Relaxed structures from a DFT study of the CsCl-type RuAl(110) / 14.3 O atoms per nm² / CsCl-type RuAl(110) junction

They can include metastable forms and reference structures, such as a clean host or a free molecule. Learned potentials proposed many of the starting structures, and made any amorphous part.

One of the parted halves (Al31O9Ru28), relaxed in r2SCAN with the first 20 atoms held:
68
Lattice="7.3069 0 0 2.4356 8.6113 0 0 0 37" pbc="T T F"
Ru 3.653 0 6.5
Al 6.089 0.861 6.5
Ru 1.218 1.722 6.5
Al 3.653 2.583 6.5
Ru 6.089 3.445 6.5
Al 1.218 4.306 6.5
Ru 3.653 5.167 6.5
Al 6.089 6.028 6.5
Ru 8.525 6.889 6.5
Al 3.653 7.75 6.5
Ru 0 0 8.609
Al 2.436 0.861 8.609
Ru 4.871 1.722 8.609
Al 7.307 2.583 8.609
Ru 2.436 3.445 8.609
Al 4.871 4.306 8.609
Ru 7.307 5.167 8.609
Al 2.436 6.028 8.609
Ru 4.871 6.889 8.609
Al 7.307 7.75 8.609
Al 6.083 0.868 10.65
Ru 3.66 0.017 10.73
Ru 1.204 1.719 10.738
Al 3.643 2.592 10.673
Al 8.523 4.305 10.695
Al 6.104 6.025 10.684
Ru 8.545 6.902 10.739
Al 3.667 7.748 10.662
Ru 6.077 3.429 10.757
Ru 3.661 5.164 10.754
Ru 7.258 0.018 12.802
Al 2.419 0.872 12.795
Ru 4.896 1.71 12.847
Ru 2.518 3.404 12.84
Ru 7.315 5.167 12.816
Al 2.432 5.997 12.846
Ru 4.809 6.927 12.796
Al 7.264 7.719 12.791
Al 7.346 2.626 12.851
Al 4.894 4.338 12.885
Al 1.35 4.293 14.819
Al 6.002 6.078 14.798
Ru 6.132 0.872 14.941
Ru 3.506 7.847 14.914
Ru 6.052 8.599 14.886
Ru 1.289 1.762 14.996
Ru 3.894 2.548 14.99
Ru 3.656 5.202 15.05
Ru 8.424 6.848 14.954
Ru 6.248 3.541 15.089
Al 2.833 1.106 17.132
Al 7.2 7.807 17.086
Al 1.782 5.914 17.241
Al 4.437 6.84 17.224
Al 0.128 0.163 17.262
Al 5.511 2.051 17.33
Al 0.904 2.922 17.253
Al 6.355 4.797 17.301
Al 3.653 3.962 17.375
O 6.088 6.494 17.742
O 4.41 0.758 17.91
O 2.532 2.697 17.948
O 8.021 4.604 17.87
O 8.76 7.517 17.939
O 4.193 8.458 17.917
O 7.114 1.738 18.043
O 3.36 5.612 18.012
O 5.228 3.655 18.118

One of the parted halves (Al24Ru27), relaxed in r2SCAN with the first 20 atoms held:
51
Lattice="7.3069 0 0 2.4356 8.6113 0 0 0 37" pbc="T T F"
Al 0.041 0.015 27.46
Ru 2.477 0.876 27.46
Al 4.913 1.737 27.46
Ru 7.348 2.598 27.46
Al 2.477 3.459 27.46
Ru 4.913 4.32 27.46
Al 7.348 5.182 27.46
Ru 2.477 6.043 27.46
Al 4.913 6.904 27.46
Ru 7.348 7.765 27.46
Al 3.695 0.015 29.57
Ru 6.13 0.876 29.57
Al 1.259 1.737 29.57
Ru 3.695 2.598 29.57
Al 6.13 3.459 29.57
Ru 1.259 4.32 29.57
Al 3.695 5.182 29.57
Ru 6.13 6.043 29.57
Al 8.566 6.904 29.57
Ru 3.695 7.765 29.57
Al 4.767 6.65 19.378
Al 3.794 0.007 21.077
Al 6.054 3.482 21.12
Ru 3.579 5.232 21.107
Ru 3.742 7.924 21.126
Ru 6.171 0.866 21.176
Al 1.248 1.816 21.164
Ru 3.656 2.652 21.182
Ru 8.507 4.327 21.2
Ru 6.271 6.032 21.161
Ru 8.72 6.9 21.167
Ru 2.51 0.842 23.234
Al 4.908 1.742 23.242
Ru 4.842 4.351 23.205
Ru 2.477 6.036 23.227
Al 4.945 6.905 23.212
Ru 7.403 7.738 23.202
Al 0.053 0.059 23.279
Ru 7.319 2.616 23.269
Al 2.45 3.417 23.267
Al 7.319 5.15 23.309
Ru 1.279 4.338 25.348
Ru 6.126 6.052 25.346
Ru 3.682 7.734 25.324
Al 3.681 0.019 25.377
Ru 6.121 0.881 25.354
Al 1.266 1.73 25.361
Ru 3.702 2.599 25.352
Al 6.137 3.466 25.379
Al 3.724 5.162 25.396
Al 8.541 6.924 25.392

One of the parted halves (Al23Ru28), relaxed in r2SCAN with the first 20 atoms held:
51
Lattice="7.3069 0 0 2.4356 8.6113 0 0 0 37" pbc="T T F"
Ru 3.653 0 6.5
Al 6.089 0.861 6.5
Ru 1.218 1.722 6.5
Al 3.653 2.583 6.5
Ru 6.089 3.445 6.5
Al 1.218 4.306 6.5
Ru 3.653 5.167 6.5
Al 6.089 6.028 6.5
Ru 8.525 6.889 6.5
Al 3.653 7.75 6.5
Ru 0 0 8.609
Al 2.436 0.861 8.609
Ru 4.871 1.722 8.609
Al 7.307 2.583 8.609
Ru 2.436 3.445 8.609
Al 4.871 4.306 8.609
Ru 7.307 5.167 8.609
Al 2.436 6.028 8.609
Ru 4.871 6.889 8.609
Al 7.307 7.75 8.609
Ru 3.662 0.008 10.724
Al 6.095 0.854 10.658
Ru 1.203 1.723 10.744
Al 3.63 2.6 10.678
Ru 6.078 3.413 10.746
Al 8.509 4.314 10.691
Ru 3.654 5.174 10.727
Al 6.108 6.013 10.685
Ru 8.538 6.905 10.722
Al 3.665 7.752 10.684
Al 2.434 0.849 12.768
Al 4.879 4.331 12.794
Ru 7.302 5.153 12.832
Al 2.398 6.012 12.809
Ru 4.817 6.909 12.839
Al 7.275 7.704 12.782
Ru 7.251 0.011 12.892
Ru 4.901 1.712 12.855
Al 7.342 2.599 12.87
Ru 2.479 3.42 12.863
Ru 6.089 8.607 14.844
Ru 3.789 2.618 14.907
Ru 3.669 5.216 14.884
Ru 8.496 6.934 14.876
Ru 3.638 7.788 14.909
Ru 6.036 0.895 14.976
Ru 1.397 1.75 14.953
Ru 6.15 3.597 14.957
Al 1.296 4.326 14.972
Al 6.059 6.112 14.973
Al 7.17 2.337 16.715

One of the parted halves (Al32O9Ru27), relaxed in r2SCAN with the first 20 atoms held:
68
Lattice="7.3069 0 0 2.4356 8.6113 0 0 0 37" pbc="T T F"
Al 0.041 0.015 27.46
Ru 2.477 0.876 27.46
Al 4.913 1.737 27.46
Ru 7.348 2.598 27.46
Al 2.477 3.459 27.46
Ru 4.913 4.32 27.46
Al 7.348 5.182 27.46
Ru 2.477 6.043 27.46
Al 4.913 6.904 27.46
Ru 7.348 7.765 27.46
Al 3.695 0.015 29.57
Ru 6.13 0.876 29.57
Al 1.259 1.737 29.57
Ru 3.695 2.598 29.57
Al 6.13 3.459 29.57
Ru 1.259 4.32 29.57
Al 3.695 5.182 29.57
Ru 6.13 6.043 29.57
Al 8.566 6.904 29.57
Ru 3.695 7.765 29.57
O 5.384 1.17 17.887
O 2.439 7.842 17.945
O 3.506 3.146 17.999
O 2.755 0.186 18.135
O 1.586 4.997 18.146
O 4.336 5.934 18.063
O 0.876 2.085 18.205
O 7.032 6.899 18.221
O 6.25 3.984 18.351
Al 3.822 1.519 18.637
Al 8.174 8.199 18.671
Al 1.1 0.4 18.775
Al 6.514 2.276 18.774
Al 4.587 4.344 18.814
Al 2.717 6.261 18.761
Al 1.945 3.398 18.857
Al 5.39 7.155 18.876
Al 7.361 5.305 19.044
Ru 6.225 0.89 20.949
Ru 3.615 2.623 20.98
Ru 3.827 7.83 20.994
Ru 3.605 5.266 21.131
Ru 8.743 6.856 21.115
Al 3.856 0.012 21.231
Ru 8.491 4.284 21.153
Ru 6.093 6.051 21.161
Al 1.263 1.758 21.258
Al 6.03 3.49 21.269
Al 0.071 0.058 23.183
Ru 2.514 0.858 23.237
Al 4.918 1.74 23.167
Al 2.465 3.414 23.233
Ru 7.323 2.618 23.275
Ru 4.851 4.345 23.282
Al 7.304 5.179 23.265
Ru 2.456 6.039 23.268
Al 4.927 6.931 23.263
Ru 7.417 7.739 23.259
Ru 6.12 0.868 25.316
Ru 3.709 2.597 25.325
Ru 1.276 4.336 25.329
Ru 6.126 6.046 25.349
Ru 3.672 7.752 25.323
Al 3.682 0.017 25.382
Al 1.264 1.732 25.37
Al 6.141 3.455 25.394
Al 3.707 5.174 25.41
Al 8.548 6.912 25.409

One of the parted halves (Al24Ru27, net moment 4.8 μB), relaxed in r2SCAN with the first 20 atoms held:
51
Lattice="7.3069 0 0 2.4356 8.6113 0 0 0 37" pbc="T T F"
Al 0.041 0.015 27.46
Ru 2.477 0.876 27.46
Al 4.913 1.737 27.46
Ru 7.348 2.598 27.46
Al 2.477 3.459 27.46
Ru 4.913 4.32 27.46
Al 7.348 5.182 27.46
Ru 2.477 6.043 27.46
Al 4.913 6.904 27.46
Ru 7.348 7.765 27.46
Al 3.695 0.015 29.57
Ru 6.13 0.876 29.57
Al 1.259 1.737 29.57
Ru 3.695 2.598 29.57
Al 6.13 3.459 29.57
Ru 1.259 4.32 29.57
Al 3.695 5.182 29.57
Ru 6.13 6.043 29.57
Al 8.566 6.904 29.57
Ru 3.695 7.765 29.57
Al 4.778 6.647 19.36
Al 3.783 0.003 21.08
Al 6.057 3.479 21.121
Ru 3.593 5.231 21.119
Ru 3.741 7.908 21.111
Ru 6.158 0.863 21.167
Al 1.246 1.804 21.165
Ru 3.658 2.646 21.168
Ru 8.521 4.323 21.168
Ru 6.261 6.025 21.16
Ru 8.701 6.902 21.171
Ru 2.506 0.842 23.231
Al 4.906 1.738 23.248
Ru 4.846 4.343 23.211
Ru 2.476 6.037 23.231
Al 4.942 6.904 23.223
Ru 7.395 7.735 23.205
Al 0.053 0.055 23.276
Ru 7.319 2.613 23.261
Al 2.449 3.415 23.265
Al 7.321 5.148 23.306
Ru 3.7 2.6 25.35
Ru 1.278 4.338 25.344
Ru 6.126 6.051 25.345
Ru 3.682 7.736 25.323
Al 3.681 0.02 25.378
Ru 6.123 0.879 25.352
Al 1.264 1.73 25.359
Al 6.137 3.463 25.379
Al 3.724 5.163 25.398
Al 8.541 6.924 25.394
